Relaxed structures: AlGa on amorphous SiO2

The learned potential PET-MAD made the oxide and the electrode by melting and quenching. DFT then relaxed the atoms toward forces of 0.1 eV/Å.

A periodic stack of oxide and electrode (Al34Ga34O68Si34), relaxed in r2SCAN:
170
Lattice="10.5 0 0 0 10.5 0 0 0 25.1957" pbc="T T T"
Si 6.609 5.377 0.415
O 9.013 3.186 0.509
Si 3.841 6.462 0.476
O 3.079 5.062 0.836
O 5.417 10.184 0.824
Si 4.125 0.696 0.919
O 5.383 6.294 0.864
Si 0.359 7.594 0.872
O 9.233 7.651 0.884
O 0.736 6.026 1.004
O 8.017 10.342 0.965
O 2.803 10.318 1.228
O 0.992 3.333 1.26
O 3.334 7.704 1.347
Si 1.644 4.811 1.54
O 7.715 5.449 1.601
Si 9.996 2.854 1.743
Si 8.43 6.828 2.025
O 1.047 8.525 2.042
Si 2.623 8.952 2.044
O 4.244 1.826 2.082
O 9.847 1.278 2.212
Si 8.361 0.566 2.372
O 7.416 1.851 2.622
O 7.279 7.752 2.673
O 9.549 3.838 2.939
O 9.617 6.598 3.09
O 1.752 4.875 3.156
O 5.716 3.702 3.37
Si 4.538 2.526 3.522
O 3.405 9.274 3.461
O 8.052 10.046 3.623
Si 6.843 2.611 3.929
O 3.561 6.779 3.945
Si 7.391 8.6 4.038
O 3.157 2.941 4.254
Si 4.211 8.228 4.408
O 5.59 1.635 4.473
Si 1.952 3.997 4.509
Si 9.524 3.844 4.552
O 5.8 8.556 4.57
Si 9.74 6.812 4.675
O 8.107 3.051 4.873
O 0.534 3.276 4.915
O 0.815 7.227 4.961
O 8.516 7.87 5.015
Si 2.371 6.724 5.119
O 9.425 5.315 5.246
O 2.329 5.171 5.59
O 3.259 8.038 5.837
Al 5.43 2 7.463
Ga 5.333 4.546 7.461
Ga 1.373 2.214 7.731
Al 3.43 8.573 7.715
Ga 7.337 0.333 7.82
Al 0.926 9.973 7.936
Ga 3.389 0.602 8.043
Ga 7.727 3.335 8.101
Ga 8.989 8.617 8.062
Ga 5.995 8.703 8.149
Al 9.579 1.374 8.336
Ga 9.403 5.538 8.256
Ga 6.993 6.368 8.263
Ga 1.052 7.341 8.372
Al 1.324 4.669 8.474
Al 3.774 6.139 8.71
Al 3.572 3.173 9.178
Al 6.102 2.181 10.184
Al 0.254 0.122 10.576
Al 0.062 3.049 10.627
Ga 3.895 0.373 10.709
Ga 6.278 9.845 10.709
Al 5.645 5.351 10.761
Ga 8.767 8.749 10.761
Ga 8.221 6.117 10.963
Ga 4.173 7.983 11.02
Al 0.352 5.986 11.127
Ga 1.596 8.449 11.056
Ga 8.06 3.588 11.303
Ga 2.984 5.455 11.343
Al 8.368 0.996 11.372
Al 4.235 3.127 11.848
Ga 1.93 1.708 11.89
Al 6.537 7.695 12.297
Al 1.12 4.144 13.025
Ga 0.205 8.2 13.291
Al 1.996 10.117 13.605
Al 6.882 10.34 13.601
Ga 7.404 2.5 13.773
Al 7.689 5.461 13.847
Ga 9.566 0.262 13.954
Al 4.781 1.764 14.175
Ga 5.323 4.387 14.172
Ga 4.852 7.059 14.239
Ga 8.274 8.091 14.259
Ga 4.469 9.656 14.424
Ga 2.895 5.299 14.495
Ga 1.211 1.93 14.563
Al 9.533 3.546 14.738
Al 10.422 6.01 14.759
Al 2.09 7.834 15.262
Al 8.629 9.88 16.384
Al 4.691 0.702 16.735
Al 0.742 10.286 16.729
Al 4.703 3.41 16.778
Al 7.105 4.866 16.831
Ga 7.153 2.045 16.864
Al 1.969 4.2 16.885
Al 7.187 7.529 16.852
Ga 4.776 8.588 16.93
Ga 9.903 2.141 17.05
Al 10.075 7.674 17.137
Ga 2.392 1.735 17.177
Al 4.124 5.993 17.21
Ga 9.788 4.893 17.307
Ga 2.323 8.572 17.812
Al 6.692 10.059 18.115
Al 1.488 6.229 18.394
O 7.153 0.982 19.1
O 9.416 1.996 19.813
O 1.835 2.12 19.918
O 6.34 7.184 20.089
Si 6.762 8.766 20.121
Si 7.867 1.725 20.297
O 4.521 2.675 20.251
O 1.55 5.972 20.344
O 7.117 3.147 20.542
Si 0.314 2.211 20.559
Si 3.109 2.33 20.942
Si 5.656 3.443 21.142
O 5.37 5.027 21.149
O 0.198 3.733 21.188
O 8.061 8.878 21.238
O 5.842 9.685 21.254
Si 6.3 6.314 21.438
Si 1.45 4.682 21.513
O 0.395 1.013 21.618
Si 1.762 7.075 21.639
O 3.273 7.575 21.636
O 7.802 0.947 21.748
O 2.71 3.717 21.735
O 7.776 5.787 21.873
O 3.334 1.107 21.963
O 0.782 8.301 21.953
Si 7.211 9.967 22.128
O 5.663 7.276 22.598
O 5.471 2.912 22.682
O 1.441 5.822 22.665
Si 4.199 7.856 22.951
Si 0.284 0.763 23.186
Si 8.534 5.993 23.285
O 9.219 7.423 23.268
Si 10.393 8.475 23.322
Si 3.259 0.372 23.396
O 7.892 3.197 23.356
O 3.976 9.409 23.387
O 9.81 9.99 23.427
O 9.664 4.874 23.698
O 7.002 9.731 23.735
O 1.693 0.263 23.765
O 10.347 2.186 23.804
Si 6.433 2.897 23.971
Si 9.286 3.354 24.125
O 3.657 6.884 24.131
O 7.365 6.046 24.374
O 3.896 1.27 24.605
O 0.819 8.161 24.622
O 6.577 1.534 24.759
Si 6.765 0.002 25.142
O 6.029 3.958 25.126

A periodic stack of oxide and electrode (Al34Ga34O68Si34), relaxed in r2SCAN:
170
Lattice="10.5 0 0 0 10.5 0 0 0 27.0255" pbc="T T T"
O 4.239 2.595 0.2
O 2.045 7.272 0.246
Si 7.084 9.079 0.155
O 6.588 7.567 0.443
O 5.176 5.223 0.539
Si 3.205 8.286 0.729
Si 4.991 3.709 1.098
O 9.124 3.86 1.127
Si 10.479 4.759 1.188
O 6.483 3.145 1.325
Si 5.63 6.595 1.298
O 1.351 3.922 1.419
O 6.818 10.048 1.418
O 4.281 7.444 1.598
O 2.636 9.51 1.606
Si 7.953 3.153 2
O 2.265 1.609 2.126
O 8.39 1.615 2.181
O 3.934 3.755 2.342
Si 2.396 3.192 2.416
O 10.278 5.786 2.418
Si 7.741 0.19 2.568
O 6.488 6.141 2.599
Si 2.347 0.115 2.732
O 8.943 9.651 2.834
O 7.736 3.917 3.419
O 0.956 10.245 3.446
O 3.529 0.141 3.839
Si 7.19 5.384 3.849
O 6.805 0.42 3.854
O 1.98 3.53 3.94
Si 10.086 6.326 3.924
Si 10.152 9.42 3.873
O 0.003 7.871 3.954
O 8.52 6.169 4.367
O 4.641 7.521 4.497
O 10.264 1.967 4.949
O 0.653 5.602 4.904
O 6.008 5.24 4.971
Si 1.867 4.582 5.162
O 9.639 9.928 5.327
Si 3.632 0.405 5.43
Si 6.506 0.373 5.431
O 3.31 5.29 5.405
Si 4.7 6.115 5.369
O 5.081 1.122 5.708
Si 9.396 0.911 5.903
O 2.34 1.231 5.915
Si 4.917 8.421 5.866
O 6.282 9.304 5.852
Si 0.983 2.088 6.086
O 3.687 9.44 6.149
O 7.803 1.077 6.156
O 1.412 3.613 6.399
O 4.962 7.017 6.756
O 10.454 1.278 7.146
Ga 9.175 7.896 7.967
Ga 3.81 3.912 9.123
Ga 5.16 1.478 9.332
Ga 0.01 6.19 9.269
Ga 5.168 6.472 9.259
Ga 10.418 1.539 9.367
Al 9.06 3.912 9.384
Al 6.363 3.95 9.379
Ga 2.566 1.394 9.494
Ga 2.525 9.124 9.452
Ga 5.059 9.248 9.465
Al 7.786 1.487 9.625
Al 2.572 6.381 9.557
Al 7.67 9.22 9.63
Al 1.288 3.836 9.784
Al 7.767 6.384 9.764
Ga 10.429 9.402 9.767
Al 4.471 4.69 11.744
Al 9.541 5.432 11.898
Al 6.256 2.414 12.016
Al 2.86 7.81 12.043
Ga 5.066 10.365 12.121
Ga 7.782 0.013 12.215
Ga 2.417 0.07 12.219
Al 8.981 2.724 12.247
Ga 5.467 7.343 12.195
Ga 1.195 2.724 12.274
Al 1.725 5.376 12.547
Al 8.007 7.7 12.492
Ga 10.401 0.13 12.551
Ga 0.243 7.788 12.584
Ga 3.776 2.402 12.911
Al 7.091 4.876 12.869
Al 4.252 5.748 14.303
Al 4.39 8.755 14.32
Al 7.511 1.862 14.67
Al 8.519 9.601 14.707
Ga 4.002 0.928 15.14
Ga 1.255 3.256 15.096
Ga 1.984 9.852 15.08
Ga 0.45 5.786 15.153
Ga 8.403 6.625 15.204
Al 10.27 1.071 15.482
Al 6.387 4.456 15.59
Al 9.133 3.75 15.654
Ga 6.221 10.095 15.749
Ga 3.696 3.593 15.801
Ga 2.714 7.193 15.824
Al 0.087 8.312 15.766
Al 5.968 7.222 16.033
Al 5.776 2.13 16.837
Al 1.894 0.292 17.712
Ga 8.505 8.707 17.748
Al 0.875 6.199 17.962
Al 9.712 0.643 18.136
Ga 9.794 4.174 18.195
Al 3.311 2.588 18.332
Ga 3.171 8.135 18.338
Al 4.467 0.043 18.414
Ga 7.26 3.882 18.413
Ga 5.566 5.821 18.532
Ga 3.14 5.14 18.616
Ga 6.029 8.325 18.617
Ga 0.511 8.688 18.59
Al 7.123 0.424 18.671
Al 8.37 6.343 18.866
Al 0.809 2.425 19.104
Al 5.571 2.327 19.62
O 8.787 6.661 20.507
Si 0.394 8.906 20.926
O 0.748 2.298 21.092
O 0.156 4.956 21.388
O 1.533 10.077 21.407
O 9.463 9.508 21.501
Si 9.832 6.352 21.648
O 0.48 7.504 21.81
O 8.922 3.07 22.014
Si 10.455 3.499 21.998
Si 1.265 0.999 22.095
O 7.868 0.695 22.582
O 6.371 3.076 22.608
O 3.569 6.96 22.67
O 2.507 1.73 22.839
Si 7.791 2.271 22.828
Si 9.207 10.322 22.852
O 8.95 6.132 23
O 6.402 7.187 23.029
O 10.494 0.806 23.092
O 3.092 4.402 23.275
O 0.656 3.45 23.46
Si 4.887 7.454 23.545
Si 2.218 3.101 23.703
Si 7.604 6.414 23.832
Si 3.151 5.904 23.887
O 4.726 9.005 23.962
Si 6.491 3.571 24.193
O 9.059 9.459 24.181
O 6.95 5.072 24.42
O 7.79 2.589 24.451
O 4.487 6.37 24.75
O 1.853 6.106 24.827
O 5.162 3.245 24.988
O 8.071 7.262 25.115
O 2.584 2.753 25.231
O 4.27 0.75 25.273
Si 9.145 8.427 25.403
Si 4.778 9.736 25.401
O 0.147 7.894 25.564
Si 4.07 2.284 25.672
O 6.298 9.715 25.924
Si 1.067 6.695 26.121
O 3.854 8.926 26.431
O 0.151 5.55 26.812
O 8.658 9.095 26.796

A periodic stack of oxide and electrode (Al34Ga34O68Si34), relaxed in r2SCAN:
170
Lattice="10.5 0 0 0 10.5 0 0 0 27.7993" pbc="T T T"
O 4.989 1.573 0.063
O 5.446 8.881 0.073
O 8.107 8.649 0.491
Si 9.502 7.835 0.794
Si 6.668 9.091 1.089
O 2.923 0.444 1.153
Si 5.629 1.506 1.544
O 10.383 8.947 1.521
O 6.499 0.141 1.663
O 9.68 6.494 1.735
O 6.236 2.972 2.035
O 6.533 7.939 2.189
O 1.825 6.278 2.325
O 0.785 0.638 2.358
O 3.953 4.56 2.39
Si 2.39 0.911 2.628
O 4.356 1.789 2.652
Si 0.281 5.905 2.793
Si 10.335 9.941 2.758
Si 4.891 3.36 2.946
O 0.232 4.287 2.956
Si 3.213 5.865 3.073
O 8.876 0.03 3.224
O 4.326 7.033 3.202
O 2.032 2.379 3.32
Si 5.827 7.54 3.541
O 2.939 10.279 3.687
Si 0.667 3.057 3.935
O 0.418 9.165 4.048
O 9.79 2.244 4.258
O 6.734 6.441 4.332
O 10.426 6.495 4.262
O 5.889 8.894 4.432
O 5.154 3.673 4.493
Si 8.82 0.972 4.567
O 2.758 5.553 4.58
O 7.262 1.361 4.929
Si 3.242 10.268 5.278
O 4.377 0.959 5.393
O 1.231 3.538 5.389
Si 0.325 9.588 5.603
O 9.559 0.113 5.762
Si 5.929 1.19 5.9
Si 2.149 4.78 5.851
Si 7.09 6.328 5.924
Si 10.284 6.643 5.863
Si 5.62 8.922 6.035
O 3.978 8.996 6.041
O 1.753 10.313 5.986
Si 5.108 3.94 6.101
O 8.703 6.235 6.2
O 0.024 8.181 6.366
O 6.216 5.069 6.457
O 1.024 5.778 6.546
O 3.564 4.287 6.585
O 6.405 7.643 6.642
O 5.733 2.569 6.744
O 6.236 10.286 6.679
Al 1.196 0.602 9.179
Ga 9.112 1.985 9.248
Ga 4.379 6.686 9.3
Al 3.535 9.251 9.383
Ga 5.974 10.448 9.512
Ga 6.317 2.548 9.572
Ga 1.451 3.247 9.638
Ga 9.39 4.529 9.649
Ga 8.823 9.926 9.567
Ga 6.694 5.181 9.662
Ga 1.729 5.908 9.732
Ga 9.134 7.106 9.715
Al 0.942 8.486 9.663
Al 3.709 1.497 9.801
Al 6.618 7.95 9.82
Al 4.04 4.191 9.926
Al 0.329 1.671 11.645
Al 2.16 10.069 11.651
Al 8.006 1.329 11.755
Al 5.91 6.111 12.111
Al 5.299 8.884 12.105
Al 10.024 5.9 12.224
Ga 5.178 1.304 12.345
Ga 3.176 5.858 12.358
Ga 6.679 3.561 12.538
Al 1.476 3.906 12.521
Al 7.987 8.184 12.459
Ga 0.273 8.351 12.641
Al 9.351 3.375 13.211
Ga 2.635 1.479 13.298
Ga 3.04 8.241 13.306
Ga 9.671 0.083 13.42
Al 4.144 3.632 13.575
Al 6.828 10.322 13.847
Ga 7.921 5.728 13.889
Al 1.301 6.263 14.504
Al 5.018 6.068 14.776
Ga 8.386 8.469 15.378
Al 2.949 10.18 15.401
Al 0.58 1.074 15.689
Ga 8.434 3.416 15.72
Ga 8.354 0.739 15.846
Ga 0.665 3.858 15.899
Ga 5.703 8.451 15.866
Ga 5.472 0.707 15.987
Al 3.127 2.267 15.989
Ga 5.628 3.528 15.96
Al 3.085 7.582 16.111
Al 0.568 8.838 16.054
Ga 9.816 6.282 16.322
Al 7.148 5.895 16.429
Al 3.05 4.923 16.452
Ga 10.023 0.059 18.163
Al 4.985 7.012 18.4
Al 5.35 9.754 18.41
Al 8.426 2.785 18.453
Ga 7.539 8.063 18.527
Al 5.686 1.96 18.57
Ga 0.754 2.269 18.635
Al 0.164 7.827 18.585
Ga 2.822 8.835 18.606
Ga 3.078 1.007 18.671
Al 0.432 4.863 18.655
Ga 6.181 4.624 18.835
Ga 3.496 3.673 18.91
Ga 8.553 5.663 19.054
Al 2.636 6.166 19.16
Al 7.654 0.267 19.318
Si 0.306 8.944 20.76
O 0.463 0.096 20.972
O 7.858 10.475 21.019
O 6.976 7.976 21.392
O 1.695 8.463 21.501
O 2.839 6.174 21.825
O 9.548 8.542 21.755
O 5.401 5.754 21.889
Si 8.047 9.16 21.879
O 4.381 8.214 22.034
O 1.256 2.309 22.108
Si 5.754 7.329 22.22
Si 2.835 7.746 22.31
Si 0.687 0.813 22.384
O 3.486 3.726 22.403
Si 3.991 5.253 22.543
Si 2.082 3.277 23.107
O 9.899 0.738 23.427
O 7.709 9.442 23.443
O 1.615 10.455 23.47
O 1.211 4.586 23.554
O 6.182 7.349 23.782
O 2.557 7.763 23.911
O 4.058 5.646 24.128
O 2.39 2.481 24.478
Si 7.006 8.51 24.543
Si 0.35 10.443 24.54
O 10.149 6.193 24.93
Si 3.223 6.747 24.993
O 10.427 8.969 25.027
Si 0.842 5.099 25.065
O 5.95 9.384 25.398
O 8.123 7.8 25.463
Si 9.718 7.618 25.603
O 0.599 0.975 25.778
Si 1.489 2.343 25.823
O 2.078 5.902 25.759
O 0.607 3.723 25.937
O 4.065 7.616 26.054
Si 4.756 9.032 26.427
O 3.665 10.238 26.501
O 2.544 2.159 27.027
O 10.104 7.46 27.158
Si 3.499 0.97 27.55
